Relaxed structures from a DFT study of these cases:
- an O vacancy with added F near the interface of amorphous HfO2 on amorphous InGaZnO4
- an O vacancy near the interface of amorphous HfO2 on amorphous InGaZnO4

They can include metastable forms and reference structures, such as a clean host or a free molecule. Learned potentials proposed many of the starting structures, and made any amorphous part.

A periodic cell (FGa20Hf40In20O159Zn20, charge +1), relaxed in r2SCAN:
260
Lattice="11 0 0 0 11 0 0 0 26.3517" pbc="T T T"
O 7.891 1.022 0.054
O 6.068 8.372 0.092
In 1.731 9.286 0.256
O 4.397 5.693 0.44
O 5.185 0.074 0.471
Ga 0.865 4.326 0.723
O 3.454 8.248 0.678
In 9.541 2.145 0.899
O 10.357 5.57 0.873
Zn 5.239 2.013 1.012
O 0.212 7.938 1.122
O 7.619 9.764 1.526
Zn 6.981 7.489 1.596
O 7.181 5.413 1.685
In 4.849 9.56 1.831
O 0.745 10.281 1.85
In 1.88 1.033 1.909
In 9.693 9.559 1.857
O 0.748 2.835 1.989
O 1.839 5.363 1.983
Zn 7.271 0.587 2.061
O 3.655 2.15 2.196
Ga 8.993 5.5 2.236
In 3.642 6.591 2.216
O 8.791 7.45 2.291
O 6.627 2.414 2.362
Ga 0.658 6.768 2.488
O 9.264 0.828 2.628
O 9.22 3.649 2.648
O 5.367 7.741 2.782
O 3.201 10.439 2.832
Zn 2.946 3.763 2.91
Zn 6.184 4.207 2.905
O 1.99 7.826 3.137
O 5.843 10.859 3.397
O 4.497 4.886 3.464
O 10.454 5.927 3.638
Ga 1.611 9.616 3.579
Zn 4.227 0.932 3.712
In 0.1 3.844 3.791
Zn 8.127 2.457 3.855
O 10.332 9.295 3.923
O 1.218 0.63 4.083
O 7.66 6.008 4.528
In 9.119 7.615 4.51
In 10.181 0.389 4.577
O 1.988 4.016 4.592
In 5.793 7.211 4.76
Ga 6.83 10.402 4.851
O 6.75 3.304 5.016
O 3.68 6.846 4.955
O 7.294 8.676 4.991
O 8.153 0.717 5.213
O 10.193 2.643 5.195
O 3.725 1.749 5.377
O 2.054 9.451 5.44
In 3.642 4.832 5.552
Ga 7.253 4.834 5.887
In 2.007 0.654 6.079
Zn 5.403 2.201 6.055
Ga 2.998 8.035 6.131
O 5.961 0.122 6.33
O 5.63 5.627 6.325
O 9.919 7.541 6.462
O 10.95 10.762 6.471
O 4.747 8.514 6.721
Zn 0.39 8.82 6.75
Ga 10.624 3.08 6.936
Ga 7.703 1.026 7.074
O 0.06 4.792 7.428
O 8.32 4.934 7.392
O 1.818 7.457 7.403
Ga 4.855 10.188 7.479
O 0.987 1.95 7.603
O 3.266 4.514 7.576
Ga 9.753 6.129 7.575
O 9.166 2.206 7.746
O 6.431 2.304 7.688
Zn 5.542 6.999 7.716
O 3.12 10.772 7.707
O 8.419 10.63 8.044
Zn 1.728 5.635 8.077
In 10.374 0.409 8.39
O 7.175 7.318 8.679
O 0.581 9.569 8.818
In 7.786 3.502 8.906
O 5.704 10.472 9.066
Zn 2 2.306 9.17
O 4.483 6.481 9.246
Ga 4.176 4.573 9.254
O 10.231 6.705 9.319
In 7.521 9.243 9.254
Ga 2.352 10.044 9.252
Zn 5.453 1.45 9.455
O 3.901 2.732 9.596
O 6.073 4.518 10.023
Ga 10.872 8.37 10.047
O 3.614 8.951 10.005
O 2.384 5.429 10.108
O 7.159 1.985 10.235
O 2.145 0.511 10.295
O 10.104 0.958 10.341
In 6.291 6.647 10.532
Ga 3.123 7.185 10.518
O 8.976 4.001 10.61
O 9.247 9.071 10.576
Ga 9.594 5.726 10.762
O 1.313 2.807 10.951
O 1.362 7.924 11.05
O 6.438 8.804 11.082
Ga 4.888 9.913 11.097
O 5.018 0.746 11.341
In 8.347 0.716 11.308
Zn 0.621 0.639 11.53
In 3.33 1.893 11.621
Ga 1.649 4.47 11.618
O 8.144 6.477 11.601
Zn 6.748 3.377 11.651
O 10.961 5.284 11.91
O 4.515 6.796 11.875
O 3.385 3.973 12.255
In 9.839 3.292 12.491
In 8.553 8.483 12.516
O 0.255 9.963 12.523
O 7.88 2.205 12.848
O 4.195 9.502 12.79
Ga 4.396 5.301 12.891
Ga 1.042 8.356 12.935
O 7.968 10.517 12.913
O 10.685 1.528 13.104
O 6.137 4.538 13.15
O 2.551 1.101 13.383
O 1.997 6.735 13.425
O 10.356 7.543 13.372
Zn 5.491 8.33 13.46
O 0.977 3.923 13.635
Zn 7.713 5.86 13.625
O 7.18 7.663 13.83
Zn 10.288 10.712 13.944
O 9.239 4.692 13.977
Hf 0.192 5.794 14.134
Zn 3.248 10.408 14.177
Hf 7.345 0.886 14.476
Hf 1.25 2.124 14.519
F 5.363 2.217 14.645
O 4.284 5.588 14.747
O 1.836 8.923 14.728
Hf 5.66 4.242 15.277
Hf 2.989 7.24 15.253
O 4.705 8.339 15.31
O 8.838 10.83 15.28
O 0.515 0.337 15.516
O 8.021 2.35 15.694
O 10.594 2.716 15.693
O 5.96 10.967 15.668
O 1.634 5.783 15.77
O 7.16 5.294 15.896
O 10.167 5.987 15.926
O 2.585 2.609 15.957
Hf 9.18 4.212 16.123
O 3.233 10.852 16.103
Hf 9.752 1.104 16.544
Hf 4.476 1.354 16.581
Hf 1.315 9.808 16.731
Hf 5.861 9.088 16.783
O 4.996 3.489 16.928
O 7.588 8.157 16.867
O 2.442 7.896 17.141
O 10.843 8.264 17.112
Hf 0.622 6.406 17.424
O 0.041 4.247 17.537
Hf 1.906 3.365 17.715
O 5.193 7.407 17.813
O 10.488 10.638 17.786
O 8.498 4.647 17.918
Hf 6.98 6.195 17.941
O 5.84 1.319 18.059
Hf 9.11 8.816 18.114
O 9.309 1.989 18.287
O 3.443 2.092 18.367
O 2.22 10.256 18.407
O 7.994 10.459 18.513
O 2.203 5.212 18.591
O 5.113 9.85 18.565
O 0.99 2.071 18.87
Hf 3.575 8.435 19.004
Hf 5.289 3.108 19.107
O 5.96 4.999 19.066
Hf 9.952 3.749 19.247
O 8.228 7.214 19.15
O 10.625 6.057 19.28
Hf 9.713 0.423 19.662
O 1.648 7.784 19.689
Hf 6.335 0.191 19.791
Hf 2.572 0.77 19.781
O 10.016 9.069 19.939
O 6.882 2.406 20.169
O 4.596 1.215 20.443
Hf 1.408 5.814 20.399
O 8.667 4.706 20.465
O 4.239 7.407 20.593
O 3.06 9.856 20.631
O 0.563 0.17 20.669
O 9.719 2.205 20.761
O 4.314 3.842 20.774
O 0.461 4.069 20.753
O 8.147 0.117 20.928
Hf 9.268 6.586 20.893
Hf 0.787 9.114 21.06
O 2.321 2.025 21.429
O 6.01 9.844 21.458
Hf 7.588 3.5 21.706
Hf 4.578 5.682 21.737
O 0.136 7.024 21.733
O 7.963 7.771 21.838
Hf 0.415 2.254 21.873
O 6.513 5.212 22.119
O 2.489 5.88 22.07
Hf 4.171 2.304 22.331
Hf 4.191 9.219 22.291
Hf 7.949 9.719 22.392
O 2.091 8.66 22.613
O 10.107 9.517 22.577
O 8.929 5.539 22.824
O 4.047 0.193 22.856
O 6.191 2.433 22.885
O 5.069 7.353 23.095
O 4.135 4.26 23.245
O 8.736 2.844 23.257
O 0.617 0.803 23.453
O 0.423 3.385 23.533
Hf 7.25 6.676 23.525
Hf 1.505 6.963 23.507
O 8.524 0.067 24.011
O 7.265 8.707 24.094
O 3.286 2.088 24.314
Hf 9.691 4.379 24.352
Hf 10.416 10.401 24.383
O 3.973 9.241 24.52
O 6.128 0.282 24.567
Hf 7.33 1.959 24.576
O 0.063 6.003 24.599
O 2.937 6.334 24.729
O 5.889 5.789 24.849
Hf 4.13 0.22 24.898
O 0.612 8.599 24.899
Hf 1.211 2.037 25.006
Hf 4.005 4.313 25.223
O 8.476 6.312 25.224
Hf 4.591 7.39 25.329
O 8.238 3.574 25.612
O 5.571 3.044 25.745
Hf 7.277 9.991 25.779
O 10.801 0.781 25.923
O 10.747 3.314 25.925
Hf 10.129 7.246 25.882
O 9.3 9.226 25.907
O 2.261 3.664 26.029
O 2.381 0.355 26.12
Zn 6.86 4.812 26.236

A periodic cell (FGa20Hf40In20O159Zn20, charge +1), relaxed in r2SCAN:
260
Lattice="11 0 0 0 11 0 0 0 26.3517" pbc="T T T"
O 7.923 1.085 0.036
O 6.058 8.403 0.105
In 1.721 9.314 0.282
O 5.207 0.089 0.474
O 4.341 5.739 0.476
Ga 0.802 4.331 0.739
O 3.438 8.281 0.714
O 10.325 5.579 0.886
Zn 5.223 2.025 1.04
In 9.603 2.093 0.962
O 0.205 7.952 1.138
O 7.611 9.808 1.531
Zn 6.948 7.446 1.578
O 7.161 5.393 1.662
In 4.856 9.573 1.841
In 1.873 1.041 1.934
In 9.678 9.564 1.881
O 0.728 10.297 1.865
O 0.687 2.812 1.98
O 1.798 5.351 2.009
Zn 7.267 0.617 2.067
O 3.637 2.155 2.219
Ga 8.958 5.5 2.257
In 3.607 6.607 2.27
O 8.768 7.458 2.254
O 6.633 2.42 2.358
Ga 0.632 6.773 2.499
O 9.269 0.808 2.657
O 9.212 3.652 2.665
O 5.355 7.745 2.784
O 3.194 10.439 2.829
Zn 2.95 3.78 2.917
Zn 6.185 4.202 2.929
O 1.964 7.828 3.159
O 5.828 10.866 3.393
O 4.494 4.888 3.473
O 10.425 5.935 3.645
Ga 1.609 9.624 3.597
Zn 4.205 0.922 3.732
In 0.093 3.855 3.812
Zn 8.148 2.44 3.872
O 10.325 9.286 3.933
O 1.221 0.614 4.104
O 7.634 6.004 4.441
In 9.108 7.611 4.511
In 10.191 0.37 4.622
O 1.987 4.002 4.593
In 5.769 7.209 4.759
Ga 6.829 10.383 4.827
O 3.654 6.819 4.948
O 6.734 3.3 4.972
O 7.285 8.658 4.978
O 8.152 0.691 5.194
O 10.196 2.612 5.186
O 3.713 1.746 5.39
O 2.093 9.458 5.447
In 3.633 4.81 5.58
Ga 7.257 4.839 5.815
Zn 5.416 2.169 6.019
In 2.015 0.625 6.108
Ga 2.991 8.014 6.131
O 5.961 0.091 6.305
O 5.639 5.618 6.304
O 9.925 7.527 6.445
O 10.973 10.733 6.513
O 4.75 8.472 6.708
Zn 0.384 8.802 6.787
Ga 10.616 3.054 6.94
Ga 7.728 0.959 7.064
O 0.128 4.777 7.288
O 8.371 4.9 7.258
O 1.817 7.452 7.407
Ga 9.808 6.077 7.525
Ga 4.888 10.142 7.47
O 0.984 1.918 7.62
O 6.447 2.255 7.634
O 3.279 4.505 7.615
O 9.182 2.121 7.707
Zn 5.569 6.973 7.72
O 3.173 10.791 7.744
O 8.479 10.555 7.988
Zn 1.725 5.631 8.105
In 10.376 0.391 8.459
O 7.217 7.285 8.655
In 7.753 3.487 8.792
O 0.651 9.576 8.871
O 5.779 10.404 9.026
Zn 2.074 2.292 9.113
O 10.409 6.687 9.235
In 7.617 9.204 9.248
Ga 4.208 4.538 9.296
O 4.535 6.447 9.269
Ga 2.417 10.053 9.28
Zn 5.521 1.382 9.412
O 3.945 2.66 9.552
O 9.386 4.056 9.889
O 6.133 4.484 10.015
O 3.671 8.923 9.995
O 2.405 5.471 10.114
Ga 10.996 8.295 10.055
O 7.208 1.942 10.162
O 2.132 0.476 10.387
O 10.073 0.897 10.458
In 6.337 6.632 10.513
O 9.348 8.938 10.527
Ga 9.646 5.693 10.617
Ga 3.187 7.18 10.575
O 1.307 2.89 10.818
O 6.53 8.783 11.073
Ga 4.962 9.843 11.102
O 1.44 7.929 11.179
O 5.125 0.665 11.292
In 8.14 0.756 11.545
In 10.258 2.881 11.479
O 8.181 6.319 11.505
Zn 0.616 0.223 11.605
In 3.44 1.806 11.588
Zn 6.915 3.46 11.624
Ga 1.781 4.478 11.62
O 10.938 5.1 11.797
O 4.566 6.716 11.912
O 3.574 3.914 12.01
O 8.425 2.623 12.422
In 8.646 8.457 12.482
O 4.223 9.423 12.766
O 0.18 9.88 12.847
Ga 4.522 5.16 12.895
O 10.914 1.504 13.019
O 8.338 10.437 13.024
Ga 1.037 8.293 13.102
O 6.206 4.402 13.23
O 10.353 7.385 13.249
O 2.716 1.075 13.376
O 1.318 3.982 13.515
Zn 7.649 5.811 13.511
Zn 5.498 8.238 13.46
O 1.916 6.604 13.622
O 7.216 7.62 13.719
Hf 0.034 5.607 13.9
Zn 9.962 0.01 14.032
O 9.154 4.807 14.049
Zn 3.254 10.321 14.146
Hf 1.317 2.157 14.31
O 4.339 5.432 14.699
O 1.946 8.791 14.796
F 5.015 2.182 14.88
Hf 3.065 6.955 15.322
O 4.729 8.138 15.305
Hf 5.794 4.102 15.427
O 10.61 2.83 15.521
O 0.873 0.296 15.566
O 9.207 0.406 15.784
O 7.487 2.89 15.876
O 10.57 5.828 15.88
O 2.528 2.37 16.001
Hf 9.143 4.215 15.977
O 7.057 5.5 15.994
O 3.491 10.584 16.109
O 6.118 10.998 16.058
O 2.168 5.372 16.287
Hf 4.353 1.276 16.62
Hf 1.407 9.633 16.693
Hf 7.669 1.06 16.78
Hf 5.718 9.09 16.767
Hf 10.884 1.398 16.949
O 7.54 8.319 16.891
O 4.691 3.722 17.048
O 10.848 8.186 17.108
O 2.448 7.789 17.188
Hf 0.733 6.328 17.478
Hf 2.313 3.653 17.561
O 0.317 4.142 17.688
O 8.679 4.804 17.836
Hf 7.002 6.282 17.917
O 10.617 10.583 17.899
O 5.975 1.523 18.05
O 5.176 7.472 17.959
Hf 9.168 8.871 18.04
O 9.25 2.008 18.093
O 3.514 2.102 18.425
O 2.322 10.21 18.367
O 8.001 10.644 18.428
O 1.094 1.877 18.522
O 5.11 9.958 18.633
O 2.396 5.28 18.875
O 6.093 5.024 19.073
O 8.311 7.299 19.103
Hf 3.561 8.452 19.074
Hf 5.3 3.216 19.159
Hf 9.961 3.837 19.206
O 10.67 6.049 19.285
Hf 9.691 0.39 19.675
Hf 2.558 0.762 19.754
O 1.633 7.825 19.76
Hf 6.26 0.217 19.903
O 9.949 9.137 19.954
O 6.9 2.482 20.218
O 8.67 4.771 20.441
O 4.612 1.256 20.483
Hf 1.384 5.817 20.487
O 9.793 2.202 20.591
O 0.565 0.205 20.654
O 4.221 7.518 20.73
O 3.026 9.91 20.67
O 4.351 3.907 20.834
O 0.443 4.055 20.766
O 8.122 0.12 20.927
Hf 9.247 6.653 20.873
Hf 0.769 9.145 21.089
O 2.299 2.065 21.385
O 5.989 9.89 21.509
Hf 7.554 3.627 21.73
Hf 4.523 5.75 21.831
O 0.078 7.078 21.768
Hf 0.388 2.256 21.871
O 7.933 7.791 21.852
O 6.462 5.302 22.151
O 2.449 5.928 22.158
Hf 4.149 9.248 22.342
Hf 4.145 2.353 22.364
Hf 7.948 9.727 22.411
O 2.054 8.715 22.648
O 10.094 9.546 22.585
O 8.864 5.53 22.821
O 4.039 0.245 22.879
O 6.186 2.505 22.91
O 8.821 2.809 23.115
O 5.038 7.408 23.174
O 4.094 4.298 23.295
O 0.609 0.816 23.458
O 0.444 3.4 23.536
Hf 7.216 6.717 23.579
Hf 1.456 7.026 23.569
O 8.537 0.105 24
O 7.258 8.76 24.107
O 3.253 2.12 24.327
Hf 9.697 4.379 24.292
Hf 10.42 10.411 24.405
Hf 7.412 1.932 24.492
O 6.132 0.322 24.569
O 0.01 6.026 24.607
O 3.941 9.293 24.557
O 2.88 6.399 24.781
Hf 4.131 0.267 24.924
O 5.846 5.829 24.889
O 0.591 8.622 24.926
Hf 1.198 2.055 25.016
O 8.432 6.4 25.239
Hf 3.955 4.354 25.279
O 8.142 3.647 25.394
Hf 4.553 7.425 25.38
O 5.484 3.111 25.823
Hf 7.263 10.031 25.805
O 10.817 0.772 25.933
O 10.672 3.313 25.923
Hf 10.088 7.261 25.917
O 9.286 9.261 25.918
O 2.201 3.688 26.047
O 2.384 0.387 26.144
Zn 6.795 4.758 26.238

A periodic cell (FGa20Hf40In20O159Zn20, charge +1), relaxed in HSE06:
260
Lattice="11 0 0 0 11 0 0 0 26.3517" pbc="T T T"
O 7.945 1.099 0.026
O 6.061 8.424 0.11
In 1.711 9.325 0.29
O 5.206 0.102 0.487
O 4.317 5.781 0.471
Ga 0.787 4.321 0.742
O 3.429 8.31 0.705
O 10.335 5.589 0.883
In 9.624 2.064 0.971
Zn 5.202 2.033 1.065
O 0.186 7.964 1.14
O 7.65 9.817 1.51
Zn 6.936 7.428 1.574
O 7.165 5.382 1.652
In 4.85 9.578 1.831
In 1.871 1.033 1.945
In 9.682 9.543 1.893
O 0.723 10.296 1.873
O 0.69 2.804 1.983
O 1.793 5.35 1.999
Zn 7.266 0.616 2.054
O 3.613 2.148 2.245
Ga 8.959 5.494 2.245
In 3.594 6.622 2.26
O 8.756 7.446 2.263
O 6.619 2.411 2.382
Ga 0.621 6.765 2.483
O 9.264 0.824 2.672
O 9.222 3.655 2.66
O 5.341 7.75 2.772
O 3.192 10.431 2.822
Zn 2.945 3.79 2.918
Zn 6.186 4.207 2.939
O 1.954 7.823 3.136
O 5.835 10.845 3.388
O 4.486 4.904 3.468
O 10.424 5.927 3.634
Ga 1.621 9.618 3.592
Zn 4.206 0.903 3.735
In 0.09 3.854 3.812
Zn 8.151 2.437 3.867
O 10.289 9.28 3.935
O 1.215 0.592 4.11
O 7.622 5.998 4.442
In 9.091 7.597 4.508
In 10.192 0.356 4.625
O 1.981 4.02 4.591
In 5.764 7.202 4.737
Ga 6.832 10.372 4.827
O 3.656 6.845 4.941
O 6.74 3.298 4.983
O 7.269 8.643 4.968
O 8.161 0.667 5.205
O 10.214 2.606 5.182
O 3.718 1.695 5.407
O 2.084 9.45 5.436
In 3.612 4.852 5.566
Ga 7.244 4.842 5.82
Zn 5.425 2.153 6.021
In 2.011 0.604 6.109
Ga 2.992 8.026 6.136
O 5.971 0.075 6.305
O 5.629 5.635 6.283
O 9.915 7.494 6.428
O 10.969 10.718 6.516
O 4.739 8.477 6.716
Zn 0.368 8.781 6.776
Ga 10.623 3.032 6.938
Ga 7.735 0.941 7.068
O 0.115 4.756 7.302
O 8.35 4.896 7.266
O 1.807 7.441 7.385
Ga 9.799 6.057 7.524
Ga 4.887 10.143 7.469
O 0.987 1.898 7.613
O 6.46 2.233 7.64
O 3.293 4.527 7.592
O 9.189 2.107 7.704
Zn 5.559 6.975 7.716
O 3.164 10.765 7.74
O 8.478 10.551 8.015
Zn 1.723 5.623 8.095
In 10.374 0.375 8.457
O 7.195 7.298 8.662
In 7.753 3.467 8.793
O 0.647 9.569 8.886
O 5.779 10.398 9.018
Zn 2.071 2.266 9.118
O 10.382 6.683 9.233
Ga 4.208 4.54 9.282
O 4.53 6.444 9.271
In 7.605 9.2 9.258
Ga 2.413 10.049 9.285
Zn 5.521 1.375 9.422
O 3.938 2.672 9.548
O 9.368 4.049 9.893
O 6.133 4.485 9.998
O 3.654 8.923 10.019
O 2.409 5.467 10.114
Ga 10.989 8.282 10.056
O 7.201 1.941 10.181
O 2.132 0.481 10.379
O 10.08 0.902 10.447
In 6.327 6.631 10.505
O 9.339 8.92 10.528
Ga 9.629 5.686 10.615
Ga 3.187 7.171 10.58
O 1.3 2.893 10.812
O 6.518 8.778 11.067
Ga 4.954 9.835 11.116
O 1.432 7.915 11.178
O 5.091 0.656 11.278
In 8.173 0.779 11.544
In 10.269 2.888 11.469
O 8.161 6.305 11.495
Zn 0.618 0.233 11.608
In 3.435 1.811 11.585
Zn 6.922 3.473 11.622
Ga 1.778 4.473 11.612
O 10.932 5.099 11.786
O 4.563 6.701 11.905
O 3.562 3.906 12.026
O 8.445 2.64 12.405
In 8.648 8.465 12.476
O 4.243 9.429 12.786
Ga 4.518 5.154 12.896
O 0.203 9.885 12.852
O 10.914 1.515 13.016
O 8.355 10.444 12.996
Ga 1.034 8.291 13.102
O 6.203 4.407 13.232
O 10.347 7.392 13.233
O 2.707 1.085 13.363
O 1.305 3.989 13.505
Zn 7.651 5.819 13.507
Zn 5.517 8.255 13.492
O 1.905 6.61 13.636
O 7.237 7.634 13.711
Hf 0.029 5.614 13.886
Zn 9.966 0.015 14.03
O 9.153 4.816 14.059
Zn 3.25 10.334 14.146
Hf 1.316 2.166 14.308
O 4.345 5.439 14.697
O 1.952 8.79 14.801
F 5.03 2.18 14.882
Hf 3.069 6.961 15.327
O 4.738 8.138 15.328
Hf 5.799 4.105 15.427
O 10.62 2.831 15.524
O 0.876 0.298 15.565
O 9.207 0.418 15.79
O 7.492 2.898 15.886
O 10.587 5.825 15.87
O 2.532 2.375 15.994
Hf 9.153 4.221 15.979
O 7.054 5.5 16.004
O 6.12 0.002 16.076
O 3.49 10.598 16.112
O 2.181 5.38 16.295
Hf 4.358 1.286 16.624
Hf 1.425 9.633 16.693
Hf 7.672 1.068 16.79
Hf 5.726 9.093 16.789
Hf 10.879 1.39 16.942
O 7.549 8.32 16.908
O 4.692 3.699 17.041
O 10.858 8.185 17.114
O 2.455 7.793 17.191
Hf 0.738 6.321 17.476
Hf 2.315 3.651 17.554
O 0.321 4.146 17.684
O 8.699 4.818 17.832
Hf 7.016 6.283 17.923
O 10.62 10.582 17.897
O 5.191 7.483 17.977
Hf 9.182 8.871 18.045
O 5.98 1.525 18.06
O 9.256 2.011 18.091
O 3.514 2.106 18.427
O 2.33 10.205 18.374
O 8.009 10.649 18.43
O 1.099 1.876 18.508
O 5.116 9.963 18.643
O 2.386 5.276 18.872
O 6.1 5.01 19.047
O 8.328 7.301 19.111
Hf 3.567 8.458 19.088
Hf 5.3 3.213 19.165
Hf 9.974 3.837 19.206
O 10.677 6.046 19.292
Hf 9.698 0.387 19.673
Hf 2.557 0.765 19.753
O 1.64 7.824 19.765
Hf 6.264 0.226 19.91
O 9.957 9.16 19.954
O 6.893 2.483 20.232
O 8.669 4.76 20.434
O 4.61 1.261 20.483
Hf 1.387 5.82 20.484
O 9.816 2.197 20.578
O 0.576 0.208 20.653
O 4.216 7.518 20.743
O 3.031 9.913 20.674
O 4.37 3.916 20.846
O 0.442 4.059 20.77
O 8.126 0.119 20.926
Hf 9.251 6.636 20.874
Hf 0.774 9.148 21.087
O 2.304 2.069 21.386
O 6.001 9.891 21.512
Hf 7.546 3.64 21.737
O 0.082 7.08 21.763
Hf 0.392 2.259 21.871
Hf 4.518 5.755 21.857
O 7.95 7.784 21.858
O 6.46 5.317 22.155
O 2.443 5.924 22.16
Hf 4.157 9.256 22.343
Hf 4.149 2.355 22.369
Hf 7.957 9.719 22.401
O 2.056 8.72 22.646
O 10.106 9.544 22.585
O 8.857 5.516 22.81
O 4.059 0.253 22.886
O 6.196 2.511 22.923
O 8.835 2.807 23.093
O 5.042 7.419 23.176
O 4.093 4.295 23.305
O 0.604 0.822 23.458
O 0.44 3.396 23.543
Hf 7.216 6.721 23.581
Hf 1.457 7.033 23.561
O 8.545 0.097 23.99
O 7.263 8.764 24.101
O 3.241 2.11 24.327
Hf 9.695 4.382 24.287
Hf 10.43 10.406 24.4
Hf 7.447 1.913 24.467
O 3.952 9.307 24.547
O 6.141 0.335 24.588
O 0.015 6.03 24.597
O 2.888 6.415 24.768
Hf 4.137 0.275 24.93
O 5.847 5.857 24.901
O 0.603 8.626 24.934
Hf 1.196 2.057 25.014
O 8.452 6.399 25.221
O 8.112 3.655 25.342
Hf 3.926 4.391 25.287
Hf 4.555 7.448 25.381
Hf 7.281 10.033 25.799
O 10.826 0.764 25.929
O 5.42 3.164 25.886
O 10.648 3.304 25.931
Hf 10.095 7.265 25.904
O 9.295 9.254 25.893
O 2.178 3.698 26.037
O 2.386 0.382 26.154
Zn 6.773 4.734 26.231
